Relaxed structures from a DFT study of the aqueous equilibrium [Sr(H2O)9]²⁺ + C5H7O2⁻ ⇌ [Sr(C5H7O2)(H2O)6]⁺ + 3 H2O; ligand, in any protonation state: acetylacetonate

They can include metastable forms and fragments. Learned potentials proposed many of the starting structures.

A dissolved species (5 C, 21 H, 9 O and 1 Sr atoms, charge +1, singlet), relaxed in B3LYP-D4 in a continuum of water:
36
pbc="F F F"
Sr 1.209 0.092 0.293
C -2.24 -2.616 -1.812
C -1.693 -1.358 -1.173
O -0.429 -1.248 -1.117
C -2.611 -0.394 -0.689
C -2.29 0.876 -0.162
C -3.415 1.805 0.232
O -1.103 1.312 0.002
H -1.85 -3.495 -1.274
H -1.871 -2.682 -2.849
H -3.338 -2.651 -1.818
H -3.67 -0.631 -0.789
H -3.298 2.085 1.292
H -4.409 1.362 0.081
H -3.34 2.734 -0.357
O 0.681 2.386 1.661
O 2.106 -1.087 -2.054
O -0.42 -1.055 2.039
O 2.28 -2.292 0.654
O 2.482 0.071 2.647
O 3.597 1.147 -0.029
O 0.978 1.939 -1.68
H 1.112 3.22 1.422
H -0.176 2.386 1.181
H 2.26 -0.5 -2.81
H 1.178 -1.383 -2.148
H -1.351 -1.08 1.764
H -0.442 -0.77 2.965
H 2.664 -2.604 1.487
H 2.866 -2.632 -0.039
H 2.511 -0.737 3.182
H 2.219 0.768 3.268
H 4.002 1.241 -0.904
H 4.325 0.886 0.556
H 0.06 2.1 -1.387
H 1.415 2.802 -1.638

A dissolved species (5 C, 19 H, 8 O and 1 Sr atoms, charge +1, singlet), relaxed in B3LYP-D4 in a continuum of water:
33
pbc="F F F"
Sr 0.47 -1.038 0.448
C -0.193 3.806 0.429
C -0.414 2.378 -0.019
O 0.199 1.474 0.634
C -1.272 2.138 -1.115
C -1.599 0.876 -1.666
C -2.552 0.833 -2.842
O -1.157 -0.241 -1.252
H -0.749 4.535 -0.174
H 0.884 4.039 0.378
H -0.494 3.905 1.486
H -1.731 3.011 -1.579
H -3.427 0.216 -2.576
H -2.894 1.828 -3.155
H -2.055 0.337 -3.692
O 0.899 -2.738 -1.546
O 2.458 -0.053 -0.965
O -1.1 -0.74 2.528
O 2.15 -2.767 1.454
O 2.02 0.33 2.236
O -1.177 -3.077 0.661
H 0.614 -2.469 -2.433
H 1.782 -3.119 -1.678
H 3.179 -0.606 -1.303
H 2.888 0.763 -0.667
H -1.019 0.03 3.112
H -1.392 -1.462 3.105
H 2.157 -3.731 1.355
H 2.836 -2.572 2.11
H 1.86 0.255 3.188
H 1.503 1.112 1.945
H -1.644 -3.376 1.456
H -1.032 -3.878 0.135

A dissolved species (5 C, 17 H, 7 O and 1 Sr atoms, charge +1, singlet), relaxed in B3LYP-D4 in a continuum of water:
30
pbc="F F F"
Sr -0.479 -0.739 1.065
C -1.187 1.665 -3.091
C -0.393 1.126 -1.921
O -1.052 0.508 -1.024
C 1.003 1.34 -1.899
C 1.903 0.925 -0.89
C 3.367 1.274 -1.044
O 1.58 0.275 0.156
H -0.564 2.189 -3.828
H -1.962 2.355 -2.716
H -1.711 0.832 -3.588
H 1.429 1.888 -2.74
H 3.582 1.823 -1.971
H 3.686 1.883 -0.181
H 3.965 0.348 -1.023
O -1.136 1.266 2.551
O -1.47 -2.649 2.534
O 1.239 -1.128 2.965
O -3.033 -0.743 0.442
O 0.107 -2.739 -0.448
H -1.728 1.979 2.266
H -0.54 1.675 3.198
H -2.306 -3.1 2.34
H -0.944 -3.295 3.03
H 1.043 -1.403 3.873
H 2.099 -0.681 3.014
H -2.96 -0.123 -0.306
H -3.793 -0.441 0.962
H 0.474 -2.661 -1.342
H -0.219 -3.649 -0.382

A dissolved species (5 C, 15 H, 6 O and 1 Sr atoms, charge +1, singlet), relaxed in B3LYP-D4 in a continuum of water:
27
pbc="F F F"
Sr 0.613 0.636 1.2
C -2.43 -2.646 -0.541
C -1.418 -1.523 -0.604
O -0.979 -1.09 0.511
C -1.031 -1.035 -1.873
C -0.105 0.001 -2.131
C 0.175 0.377 -3.569
O 0.525 0.657 -1.238
H -3.299 -2.317 0.054
H -1.985 -3.505 -0.012
H -2.772 -2.97 -1.533
H -1.493 -1.506 -2.741
H 1.253 0.257 -3.771
H -0.397 -0.223 -4.288
H -0.062 1.444 -3.717
O -1.104 2.52 1.426
O 0.202 -0.061 3.63
O 2.323 2.534 1.506
O 2.686 -0.864 1.17
H -1.305 3.043 2.218
H -1.528 2.991 0.692
H 0.598 0.309 4.434
H -0.353 -0.798 3.932
H 3.288 2.458 1.448
H 2.14 3.487 1.497
H 3.197 -1.096 0.379
H 3.262 -1.08 1.92

A dissolved species (5 C, 23 H, 10 O and 1 Sr atoms, charge +1, singlet), relaxed in B3LYP-D4 in a continuum of water:
39
pbc="F F F"
Sr -0.701 1.418 0.248
C 1.915 -1.922 1.716
C 1.583 -1.306 0.38
O 1.513 -0.026 0.324
C 1.318 -2.077 -0.768
C 1.304 -3.501 -0.879
C 1.011 -4.083 -2.253
O 1.503 -4.309 0.065
H 2.161 -1.132 2.439
H 2.753 -2.629 1.634
H 1.054 -2.498 2.091
H 1.136 -1.509 -1.684
H 1.856 -4.722 -2.56
H 0.122 -4.732 -2.189
H 0.843 -3.315 -3.02
O -3.312 1.386 0.019
O -1.134 -0.017 2.434
O -1.537 3.176 2.031
O 1.542 2.559 -0.73
O -1.329 3.65 -1.045
O 1.246 1.788 2.272
O -1.554 -1.096 -0.26
O -0.726 0.897 -2.354
H -3.826 2.207 -0.029
H -3.737 0.789 -0.615
H -1.208 -0.965 2.248
H -0.444 0.053 3.112
H -1.523 2.926 2.968
H -2.375 3.648 1.913
H 2.029 1.716 -0.694
H 1.57 2.827 -1.66
H -2.221 4.022 -0.967
H -0.737 4.417 -0.993
H 1.858 2.532 2.168
H 1.633 1.056 1.734
H -2.12 -1.201 -1.04
H -0.769 -1.649 -0.452
H -0.382 1.561 -2.97
H -0.316 0.063 -2.632

A dissolved species (5 C, 17 H, 7 O and 1 Sr atoms, charge +1, singlet), relaxed in B3LYP-D4 in a continuum of water:
30
pbc="F F F"
Sr -0.542 -0.689 0.997
C -1.076 1.733 -3.152
C -0.323 1.171 -1.965
O -1.019 0.573 -1.082
C 1.079 1.346 -1.914
C 1.945 0.905 -0.887
C 3.422 1.212 -1.012
O 1.583 0.263 0.15
H -0.421 2.235 -3.877
H -1.835 2.449 -2.794
H -1.617 0.917 -3.658
H 1.537 1.883 -2.745
H 3.669 1.768 -1.926
H 3.745 1.797 -0.134
H 3.992 0.268 -0.996
O -1.137 1.336 2.495
O -1.432 -2.66 2.476
O 1.175 -1.077 2.912
O -3.129 -0.782 0.724
O 0.051 -2.694 -0.517
H -1.817 1.987 2.259
H -0.474 1.836 2.996
H -2.229 -3.171 2.265
H -0.853 -3.28 2.944
H 0.977 -1.355 3.819
H 2.006 -0.581 2.973
H -3.598 -0.172 0.134
H -3.774 -1.024 1.406
H 0.429 -2.609 -1.405
H -0.334 -3.583 -0.487

A dissolved species (5 C, 17 H, 7 O and 1 Sr atoms, charge +1, singlet), relaxed in B3LYP-D4 in a continuum of water:
30
pbc="F F F"
Sr -0.481 -0.74 1.056
C -1.195 1.66 -3.1
C -0.399 1.122 -1.931
O -1.055 0.495 -1.037
C 0.996 1.347 -1.905
C 1.896 0.936 -0.894
C 3.359 1.294 -1.047
O 1.577 0.283 0.15
H -0.574 2.191 -3.833
H -1.975 2.343 -2.724
H -1.712 0.825 -3.601
H 1.419 1.902 -2.742
H 3.571 1.85 -1.969
H 3.675 1.899 -0.18
H 3.962 0.371 -1.032
O -1.146 1.264 2.54
O -1.483 -2.642 2.529
O 1.236 -1.136 2.957
O -3.036 -0.739 0.445
O 0.077 -2.749 -0.451
H -1.749 1.969 2.255
H -0.55 1.685 3.179
H -2.318 -3.093 2.329
H -0.968 -3.281 3.045
H 1.045 -1.429 3.861
H 2.089 -0.679 3.012
H -2.964 -0.124 -0.307
H -3.786 -0.425 0.972
H 0.535 -2.705 -1.304
H -0.045 -3.694 -0.271

A dissolved species with 12 outer waters (5 C, 43 H, 20 O and 1 Sr atoms, charge +1, singlet), relaxed in B3LYP-D4 in a continuum of water:
69
pbc="F F F"
Sr -0.119 0.104 -0.272
C -0.376 4.944 -0.627
C -0.788 3.525 -0.943
O -0.472 2.632 -0.097
C -1.501 3.271 -2.139
C -2.011 2.022 -2.547
C -2.843 1.953 -3.807
O -1.835 0.924 -1.916
H -0.693 5.663 -1.394
H 0.722 4.984 -0.525
H -0.802 5.237 0.346
H -1.719 4.127 -2.778
H -3.866 1.633 -3.546
H -2.894 2.913 -4.335
H -2.427 1.184 -4.478
O 0.346 -1.65 -2.21
O 1.888 1.038 -1.64
O -1.762 0.306 1.817
O 1.486 -1.522 1.108
O 1.33 1.668 1.556
O -1.388 -2.244 0.155
H -0.432 -2 -2.714
H 1.062 -1.454 -2.848
H 2.299 0.407 -2.273
H 2.624 1.382 -1.093
H -1.813 1.177 2.277
H -1.31 -0.288 2.464
H 1.488 -2.383 0.632
H 2.436 -1.26 1.142
H 1.143 1.592 2.519
H 0.729 2.359 1.197
H -2.311 -2.082 0.447
H -0.982 -2.753 0.872
O -1.607 2.641 3.28
H -0.839 2.257 3.761
H -2.295 2.757 3.952
O 4.035 -2.492 -1.377
H 3.246 -3.027 -1.144
H 4.158 -1.899 -0.601
O -3.678 -1.033 -2.034
H -3.032 -0.279 -2.052
H -3.843 -1.171 -1.08
O -3.845 -1.14 0.822
H -3.238 -0.511 1.285
H -4.464 -1.465 1.492
O -1.917 -2.617 -3.382
H -2.614 -2.144 -2.857
H -2.023 -3.554 -3.16
O 1.546 -3.59 -0.714
H 1.13 -4.464 -0.737
H 1.018 -3.01 -1.32
O 3.705 1.779 0.361
H 2.891 1.865 0.926
H 4.256 2.554 0.54
O 0.598 1.243 4.184
H 0.388 0.282 4.063
H 1.182 1.307 4.954
O 2.82 -0.975 -3.273
H 3.359 -1.534 -2.652
H 3.322 -0.909 -4.098
O -0.08 -1.244 3.369
H -0.34 -2.087 3.807
H 0.543 -1.474 2.64
O -0.902 -3.551 4.635
H -0.203 -4.213 4.757
H -1.59 -4.016 4.132
O 4.155 -0.838 0.875
H 4.8 -0.994 1.58
H 4.146 0.14 0.72

A dissolved species with 12 outer waters (5 C, 45 H, 21 O and 1 Sr atoms, charge +1, singlet), relaxed in B3LYP-D4 in a continuum of water:
72
pbc="F F F"
Sr -0.347 -0.028 -0.033
C -3.906 -3.085 -1.433
C -3.329 -1.737 -1.063
O -2.072 -1.59 -1.197
C -4.216 -0.731 -0.609
C -3.883 0.615 -0.337
C -4.985 1.576 0.043
O -2.701 1.087 -0.388
H -3.346 -3.879 -0.914
H -3.771 -3.249 -2.515
H -4.974 -3.17 -1.193
H -5.269 -1.002 -0.534
H -4.756 2.014 1.029
H -5.974 1.103 0.076
H -5.004 2.407 -0.682
O -1.122 2.275 1.423
O 0.653 -0.754 -2.376
O -1.944 -1.119 1.746
O 1.005 -2.286 0.447
O 0.961 0.053 2.407
O 1.937 1.411 -0.287
O -0.657 2.206 -1.818
H -0.591 3.002 1.028
H -1.926 2.179 0.867
H 0.7 -0.048 -3.062
H 0.177 -1.514 -2.783
H -2.888 -1.133 1.528
H -1.888 -1.121 2.729
H 1.963 -2.068 0.554
H 1.018 -2.981 -0.245
H 0.938 -0.848 2.799
H 0.471 0.614 3.049
H 2.455 1.368 -1.123
H 2.596 1.262 0.425
H -1.609 2.14 -1.619
H -0.325 2.969 -1.295
O 3.49 0.681 1.885
H 4.003 1.168 2.545
H 2.594 0.5 2.277
O 1.577 -4.011 -1.699
H 2.303 -3.414 -1.975
H 1.977 -4.887 -1.592
O -0.713 -3.063 -3.011
H 0.002 -3.554 -2.556
H -1.274 -2.679 -2.29
O 3.425 1.138 -2.62
H 3.574 0.166 -2.556
H 4.303 1.544 -2.678
O 0.672 -2.622 3.171
H 1.455 -3.068 3.526
H 0.729 -2.725 2.191
O 1.952 6.261 -0.011
H 2.302 6.502 -0.884
H 2.725 6.287 0.575
O 0.639 3.825 0
H 1.141 4.672 -0.011
H 1.291 3.089 -0.068
O 0.961 1.499 -3.943
H 1.863 1.544 -3.562
H 0.372 1.896 -3.263
O 3.222 -1.634 -2.165
H 3.454 -1.626 -1.21
H 2.28 -1.329 -2.2
O -0.761 1.553 3.99
H -0.465 2.287 4.548
H -1.015 1.948 3.118
O -1.442 -1.147 4.46
H -1.163 -0.208 4.449
H -0.644 -1.657 4.218
O 3.7 -1.685 0.587
H 4.283 -2.338 1.003
H 3.797 -0.853 1.111
